Relaxed surfaces of NCoLi2 (P-3m1)

Miller indices refer to the conventional cell with roughly a = 3.7 Å, c = 3.6 Å. A slab's termination, or an adsorbate's site, needn't be the most stable one. Unless it was free, the lattice is the bulk crystal's, which may come from another functional.

A (10-10) slab (8 Co, 16 Li and 8 N atoms), relaxed in r2SCAN with the first 12 atoms held:
32
Lattice="5.1603 0 0 -0.27 5.1532 0 0 0 25.9647" pbc="T T F"
N 0.008 0.007 11.359
Co 1.235 1.29 11.359
N 2.453 2.583 11.359
Co 3.68 3.867 11.359
Li 3.531 0.999 12.441
Li 0.816 3.576 12.441
Li 0.289 0.308 13.523
Li 2.735 2.884 13.523
Co 2.585 0.016 14.606
N 3.812 1.3 14.606
Co -0.13 2.593 14.606
N 1.097 3.877 14.606
Li 0.104 0.113 7.01
Li 2.548 2.69 7.01
Co 5.008 2.565 8.023
Co 2.293 5.142 8.022
N 3.786 1.273 8.094
N 1.071 3.85 8.093
Li 2.136 2.251 9.207
Li 4.581 4.828 9.207
Li 4.114 1.613 10.252
Li 1.398 4.189 10.251
Li 2.152 2.271 15.713
Li 4.597 4.848 15.714
Li 4.129 1.632 16.758
Li 1.414 4.208 16.758
N 0.034 0.034 17.871
Co 1.257 1.318 17.941
N 2.479 2.61 17.871
Co 3.702 3.895 17.942
Li 3.717 1.193 18.955
Li 1.002 3.771 18.955

A (01-11) slab (20 Co, 40 Li and 20 N atoms), relaxed in r2SCAN with the first 28 atoms held:
80
Lattice="5.1603 0 0 -0.2559 13.9773 0 0 0 26.0203" pbc="T T F"
Li 1.893 0.736 11.138
Li 0.536 4.231 11.14
Li 4.345 7.725 11.138
Li 2.988 11.22 11.14
Co 3.392 3.336 11.818
Co 2.049 6.827 11.808
Co 0.684 10.325 11.818
Co 4.501 13.816 11.808
Li 1.096 2.438 12.489
Li 4.905 5.932 12.486
Li 3.549 9.427 12.489
Li 2.197 12.921 12.486
N 0.815 0.316 13.009
N 4.619 3.811 13.011
N 3.267 7.305 13.009
N 1.911 10.8 13.011
Li 4.338 1.689 13.532
Li 2.981 5.184 13.534
Li 1.63 8.678 13.532
Li 0.273 12.173 13.534
Co 2.042 0.791 14.202
Co 0.677 4.289 14.212
Co 4.494 7.78 14.202
Co 3.129 11.278 14.212
Li 3.541 3.391 14.883
Li 2.19 6.885 14.88
Li 0.833 10.38 14.883
Li 4.642 13.873 14.88
Li 0.892 0.382 7.284
Li 3.345 7.371 7.284
Li 1.695 5.111 7.653
Li 4.147 12.1 7.654
Co 3.399 0.902 7.975
Co 0.691 7.891 7.975
Li 4.187 3.624 8.091
Li 1.479 10.613 8.091
N 4.938 1.757 8.272
N 3.489 5.52 8.301
N 2.23 8.746 8.273
N 0.781 12.508 8.301
Co 1.144 2.35 9.245
Co 4.893 6.035 9.196
Co 3.596 9.339 9.245
Co 2.185 13.024 9.197
Li 2.463 6.943 9.321
Li -0.245 13.931 9.321
Li 2.615 4.738 9.983
Li -0.093 11.727 9.983
Li 3.867 1.752 10.138
Li 1.159 8.741 10.138
N 2.169 2.852 10.634
N 0.862 6.359 10.576
N 4.621 9.841 10.634
N 3.314 13.348 10.576
N 3.266 1.275 15.386
N 1.864 4.757 15.444
N 0.557 8.264 15.386
N 4.317 11.745 15.444
Li 1.567 2.375 15.883
Li 4.019 9.364 15.883
Li 0.111 6.378 16.037
Li 2.563 13.366 16.037
Li 0.263 4.173 16.699
Li 2.715 11.162 16.699
Co 4.29 1.777 16.775
Co 2.993 5.081 16.824
Co 1.582 8.766 16.775
Co 0.285 12.069 16.824
N 0.496 2.37 17.747
N 4.398 5.596 17.719
N 2.948 9.359 17.748
N 1.69 12.585 17.719
Li 1.247 0.503 17.929
Li 3.7 7.492 17.929
Co 2.035 3.225 18.045
Co 4.488 10.214 18.045
Li 1.031 6.005 18.367
Li 3.484 12.994 18.367
Li 4.542 3.745 18.736
Li 1.834 10.734 18.736

A (11-22) slab (12 Co, 24 Li and 12 N atoms), relaxed in r2SCAN with the first 18 atoms held:
48
Lattice="5.1603 0 0 0.0071 6.4934 0 0 0 28.8218" pbc="T T F"
Li 0.015 2.171 11.485
Li 3.251 1.089 12.183
Co 0.947 0.007 12.484
N 3.537 3.254 12.478
Li 3.819 5.419 12.776
Li 1.9 4.338 13.469
N 2.174 0.009 13.768
Co 4.764 3.256 13.761
Li 2.46 2.174 14.062
Li 0.536 1.092 14.76
Co 3.392 0.01 15.06
N 0.822 3.257 15.054
Li 1.103 5.422 15.353
Li 4.345 4.34 16.046
N 4.619 0.012 16.344
Co 2.049 3.259 16.338
Li 4.905 2.177 16.639
Li 2.981 1.095 17.336
Li 2.184 3.273 6.749
Li 3.901 1.201 7.072
N 4.011 3.113 7.4
Li 4.201 5.034 7.599
Co 1.358 0.768 7.768
N 2.862 6.427 8.248
Co 0.227 2.837 8.399
Li 2.979 2.412 8.993
Li 1.892 4.916 9.17
Co 3.924 0.063 9.693
N 1.213 3.072 9.863
Li 1.278 0.894 10.129
Li 4.951 4.475 10.825
N 4.885 0.063 11.204
Co 2.332 3.259 11.204
Co 0.664 0.007 17.617
N 3.271 3.203 17.618
Li 3.212 5.284 17.997
Li 1.718 2.372 18.693
N 1.783 0.194 18.959
Co 4.232 3.202 19.128
Li 1.111 4.843 19.652
Li 0.017 0.854 19.828
Co 2.769 0.429 20.423
N 0.141 3.333 20.574
Co 1.638 2.498 21.054
Li 3.963 4.726 21.222
N 4.145 0.153 21.421
Li 4.256 2.065 21.749
Li 0.82 6.486 22.073

A (01-12) slab (16 Co, 32 Li and 16 N atoms), relaxed in r2SCAN with the first 24 atoms held:
64
Lattice="7.4863 0 0 3.7431 7.3965 0 0 0 26.5336" pbc="T T F"
Li 3.745 3.996 11.708
Li 7.488 3.996 11.708
Co 3.735 1.443 11.869
Co 7.479 1.443 11.869
N 5.616 5.141 11.869
N 9.359 5.141 11.869
Li 3.745 6.286 12.03
Li 7.488 6.286 12.03
Li 5.613 6.844 13.267
Li 9.356 6.844 13.267
N 3.742 0.593 13.428
N 7.485 0.593 13.428
Co 5.622 4.291 13.428
Co 9.365 4.291 13.428
Li 1.87 1.738 13.589
Li 5.613 1.738 13.589
Li 3.745 2.296 14.826
Li 7.488 2.296 14.826
N 1.873 3.441 14.987
N 5.616 3.441 14.987
Co 3.735 7.139 14.987
Co 7.479 7.139 14.987
Li 3.745 4.586 15.148
Li 7.488 4.586 15.148
Li 1.984 3.203 6.45
Li 5.925 3.397 6.859
N 3.829 3.807 7.213
N 7.833 3.942 7.269
Co 4.811 0.798 7.744
Li 4.623 5.432 7.84
Co 2.291 0.933 7.869
Li 9.551 4.934 7.879
Li 7.297 5.636 8.136
Co 3.767 2.733 8.547
Co 7.779 2.843 8.593
N 5.592 6.855 8.779
N 9.212 6.871 8.757
Li 7.411 0.229 8.884
Li 3.67 0.094 9.687
Li 1.742 1.112 10.248
Li 5.677 1.168 10.172
N 3.758 2.248 10.299
N 7.511 2.208 10.272
Li 5.692 3.439 10.263
Co 5.566 5.955 10.301
Co 9.347 5.988 10.299
Li 1.89 3.382 10.451
Li 9.366 5.561 15.65
Li 5.644 5.192 16.46
N 7.515 6.246 16.524
Co 5.525 2.602 16.553
N 3.775 6.294 16.565
Li 1.847 0.184 16.695
Co 1.922 3.035 16.781
Li 5.548 0.09 16.877
Co 3.138 5.036 17.678
Co 8.247 5.117 17.729
Li 3.689 1.154 17.993
N 1.687 1.718 17.957
Li 7.364 2.671 18.015
N 5.664 1.705 18.058
Li 7.443 0.435 18.203
Li 4.979 3.354 18.84
Li 1.996 3.054 19.282

A (10-12) slab (16 Co, 32 Li and 16 N atoms), relaxed in r2SCAN with the first 24 atoms held:
64
Lattice="7.4863 0 0 -3.7431 7.4064 0 0 0 26.517" pbc="T T F"
Li 1.87 2.664 11.022
Li 5.613 2.664 11.022
N 1.873 0.568 11.701
N 5.616 0.568 11.701
Co -0.008 4.271 11.701
Co 3.735 4.271 11.701
Li -1.873 5.879 12.381
Li 1.87 5.879 12.381
Li 0.002 7.221 12.579
Li 3.745 7.221 12.579
Co 1.879 1.422 13.258
Co 5.622 1.422 13.258
N -0.001 5.126 13.258
N 3.742 5.126 13.258
Li 0.002 3.03 13.938
Li 3.745 3.03 13.938
Li -1.873 4.372 14.136
Li 1.87 4.372 14.136
N 1.873 2.277 14.816
N 5.616 2.277 14.816
Co -0.008 5.98 14.816
Co 3.735 5.98 14.816
Li 1.87 0.181 15.495
Li 5.613 0.181 15.495
Li -1.447 4.952 7.209
N 0.008 1.65 7.476
Co 1.547 4.794 7.639
Li 3.628 7.075 7.731
Li 1.803 0.86 7.816
Li 5.626 1.443 8.032
Co 0.398 2.949 8.467
N -1.992 6.293 8.517
N 1.956 6.276 8.56
Co 2.964 3.12 8.67
Li -0.022 6.538 8.657
Li 3.776 5.441 9.334
Li -1.559 4.578 9.649
Li 1.488 4.789 9.957
Co -1.925 7.126 10.107
Co 1.936 7.184 10.109
N 0.047 3.396 10.186
N 3.873 3.374 10.173
Li 0.031 1.345 10.747
Li 3.738 1.315 10.757
Li 3.768 1.532 15.75
Li -0.039 1.515 15.781
N 3.635 6.84 16.345
N -0.092 6.892 16.328
Co 1.877 3.042 16.42
Co 5.649 3.135 16.418
Li 2.301 5.424 16.6
Li -0.009 4.766 17.013
Li -2.25 5.697 16.976
Co 0.731 7.14 17.862
Co 6.956 0.012 17.996
N 1.847 3.929 17.962
N -1.666 3.982 17.998
Li 3.846 3.889 18.138
Li 1.879 1.307 18.599
Li 0.148 3.065 18.568
Li 5.675 2.02 18.782
Co 1.76 5.451 18.889
N -0.009 1.193 19.053
Li -1.122 5.314 19.295

A (10-11) slab (20 Co, 40 Li and 20 N atoms), relaxed in r2SCAN with the first 28 atoms held:
80
Lattice="5.1603 0 0 0.2842 13.9663 0 0 0 26.0297" pbc="T T F"
Li 0.015 0.007 11.692
Li 1.373 3.498 11.694
Li 2.737 6.99 11.692
Li 4.096 10.481 11.694
Co 2.319 1.124 11.812
Co 3.669 4.611 11.822
Co 5.041 8.107 11.812
Co 1.231 11.594 11.822
Li 4.615 2.237 11.94
Li 0.813 5.728 11.942
Li 2.177 9.22 11.94
Li 3.535 12.711 11.942
N 3.537 0.648 13.014
N 4.896 4.139 13.016
N 1.099 7.631 13.014
N 2.458 11.122 13.016
Li 3.819 2.55 14.09
Li 5.182 6.042 14.088
Li 1.381 9.533 14.09
Li 2.744 13.025 14.088
Co 4.764 0.176 14.208
Co 0.954 3.663 14.218
Co 2.326 7.159 14.208
Co 3.676 10.647 14.218
Li 1.9 1.289 14.335
Li 3.258 4.78 14.338
Li 4.622 8.272 14.335
Li 0.82 11.763 14.338
Li 3.748 0.58 7.294
Li 1.309 7.563 7.294
Li 2.079 2.7 7.51
Li 4.801 9.684 7.511
Co 1.125 0.206 7.868
Co 3.847 7.188 7.868
Li 4.616 4.299 7.96
Li 2.178 11.282 7.96
N 5.283 6.197 8.209
N 2.845 13.18 8.209
N 3.851 2.447 8.259
N 1.413 9.43 8.259
Co 0.098 1.944 9.158
Co 2.82 8.927 9.158
Co 1.393 5.593 9.304
Co 4.115 12.575 9.304
Li 2.881 0.981 9.417
Li 0.443 7.964 9.417
Li 2.809 3.325 9.772
Li 0.372 10.308 9.772
Li 4.018 6.124 9.922
Li 1.579 13.107 9.921
N 1.174 1.604 10.565
N 3.896 8.586 10.565
N 2.435 5.1 10.676
N 5.157 12.083 10.676
N 3.56 6.67 15.354
N 1.122 13.653 15.354
N 2.099 3.183 15.464
N 4.821 10.167 15.464
Li 1.978 5.646 16.108
Li 4.7 12.629 16.108
Li 0.464 1.462 16.258
Li 3.186 8.445 16.258
Li 0.392 3.806 16.612
Li 3.114 10.789 16.612
Co 4.603 6.178 16.726
Co 2.164 13.161 16.726
Co 3.175 2.843 16.872
Co 0.738 9.826 16.872
N 4.582 2.34 17.771
N 0.713 5.574 17.821
N 2.144 9.323 17.771
N 3.435 12.557 17.82
Li 3.818 0.488 18.07
Li 1.38 7.471 18.07
Co 2.148 4.581 18.162
Co 4.871 11.566 18.162
Li 1.194 2.087 18.52
Li 3.917 9.07 18.519
Li 4.686 4.207 18.735
Li 2.249 11.19 18.735

A (01-11) slab (20 Co, 40 Li and 20 N atoms), relaxed in r2SCAN with the first 28 atoms held:
80
Lattice="5.1603 0 0 -0.2559 13.9773 0 0 0 25.3616" pbc="T T F"
Co 0.947 2.384 11.15
Co 4.764 5.874 11.14
Co 3.399 9.372 11.15
Co 2.056 12.863 11.14
Li 3.812 1.486 11.82
Li 2.46 4.979 11.818
Li 1.103 8.474 11.82
Li 4.912 11.968 11.818
N 2.174 2.858 12.343
N 0.822 6.352 12.341
N 4.626 9.847 12.343
N 3.274 13.341 12.341
Li 1.893 0.736 12.863
Li 0.536 4.231 12.865
Li 4.345 7.725 12.863
Li 2.988 11.22 12.865
Co 3.392 3.336 13.544
Co 2.049 6.827 13.534
Co 0.684 10.325 13.544
Co 4.501 13.816 13.534
Li 1.096 2.438 14.214
Li 4.905 5.932 14.212
Li 3.549 9.427 14.214
Li 2.197 12.921 14.212
N 0.815 0.316 14.735
N 4.619 3.811 14.737
N 3.267 7.305 14.735
N 1.911 10.8 14.737
Li 1.193 6.531 6.796
Li 3.646 13.52 6.796
Li 4.445 4.002 7.042
Li 1.738 10.991 7.042
Li 1.826 2.784 7.244
Li 4.279 9.773 7.243
N 2.599 0.931 7.534
N -0.109 7.92 7.534
N 1.014 4.624 7.587
N 3.466 11.613 7.587
Li 4.948 6.079 8.469
Li 2.241 13.067 8.469
Co 3.779 1.549 8.621
Co 2.399 5.006 8.614
Co 1.071 8.537 8.621
Co 4.851 11.995 8.613
Li 1.201 0.961 8.949
Li 3.653 7.951 8.949
Li 0.23 3.893 9.342
Li 2.683 10.881 9.342
N 3.583 5.404 9.906
N 0.875 12.393 9.906
N 4.877 1.955 9.97
N 2.169 8.944 9.97
Li 3.323 3.355 10.435
Li 0.615 10.344 10.435
Li 2.096 6.834 10.457
Li 4.548 13.822 10.457
Li 4.304 1.767 15.221
Li 3.032 5.167 15.239
Li 1.598 8.756 15.227
Li 0.325 12.158 15.243
Co 0.679 4.242 15.979
Li 1.444 6.649 16.014
Co 3.131 11.23 15.979
Li 3.894 13.643 16.013
Co 1.626 0.588 16.39
Co 4.084 7.574 16.384
Li 3.552 3.418 16.659
Li 0.841 10.407 16.662
N 3.133 1.36 16.998
N 0.423 8.345 17.006
N 1.972 4.717 17.11
N 4.421 11.7 17.113
Co 3.068 5.999 17.715
Co 0.35 12.985 17.722
Co 4.71 1.166 17.766
Co 2.001 8.147 17.772
Li 1.728 2.753 17.916
Li 4.173 9.738 17.916
Li 0.483 5.918 18.101
Li 2.928 12.911 18.096

A (10-12) slab (16 Co, 32 Li and 16 N atoms), relaxed in r2SCAN with the first 28 atoms held:
64
Lattice="7.4863 0 0 -3.7431 7.4064 0 0 0 26.3194" pbc="T T F"
N -0.001 1.709 10.824
N 3.742 1.709 10.824
Co -1.864 5.412 10.824
Co 1.879 5.412 10.824
Li 0.002 7.019 11.504
Li 3.745 7.019 11.504
Li 1.87 0.955 11.701
Li 5.613 0.955 11.701
Co -0.008 2.563 12.381
Co 3.735 2.563 12.381
N -1.87 6.266 12.381
N 1.873 6.266 12.381
Li -1.873 4.17 13.061
Li 1.87 4.17 13.061
Li 0.002 5.513 13.258
Li 3.745 5.513 13.258
N -0.001 3.417 13.938
N 3.742 3.417 13.938
Co -1.864 7.12 13.938
Co 1.879 7.12 13.938
Li 0.002 1.321 14.618
Li 3.745 1.321 14.618
Li 1.87 2.664 14.816
Li 5.613 2.664 14.816
N 1.873 0.568 15.495
N 5.616 0.568 15.495
Co -0.008 4.271 15.495
Co 3.735 4.271 15.495
Li -0.139 1.449 6.464
Li 4.541 1.752 6.999
Li 2.098 0.455 7.429
N 0.191 0.123 7.743
N 3.969 0.081 7.729
Co -1.144 3.43 8.032
Co 1.191 3.286 8.106
Li 2.096 6.83 8.051
Li -2.902 5.842 8.336
Li -0.04 5.704 8.58
Co 0.131 1.338 9.004
Co 3.823 0.879 9.256
N -1.838 4.488 9.306
N 1.774 4.482 9.307
Li 3.711 3.916 9.662
Li 5.579 2.64 10.274
Li 1.928 2.67 10.35
Li 0.002 3.899 10.264
Li 0.036 7.043 16.045
Li 3.687 7.013 15.97
Li -1.873 5.784 16.055
Li 1.904 5.768 16.658
N -0.034 5.195 17.013
N 3.841 5.201 17.013
Co 5.535 1.397 17.063
Co 1.74 0.938 17.316
Li -1.832 3.979 17.739
Li 1.031 3.842 17.984
Co -3.062 6.397 18.213
Li 3.518 2.854 18.268
Co -0.728 6.253 18.288
N 1.681 2.153 18.577
N 5.389 2.195 18.59
Li -0.227 1.822 18.89
Li 4.817 0.525 19.321
Li 2.01 0.828 19.855
